Relaxed crystal structures

Fe5Ni3 (Cmmm), relaxed in r2SCAN:
{"group": "Cmmm", "cell": {"a": 6.766, "b": 7.333, "c": 3.673}, "sites": [["Fe", "2a", 0, 0, 0], ["Fe", "4e", 0.25, 0.25, 0], ["Fe", "4j", 0, 0.2648, 0.5], ["Ni", "2b", 0.5, 0, 0], ["Ni", "4h", 0.2418, 0, 0.5]]}
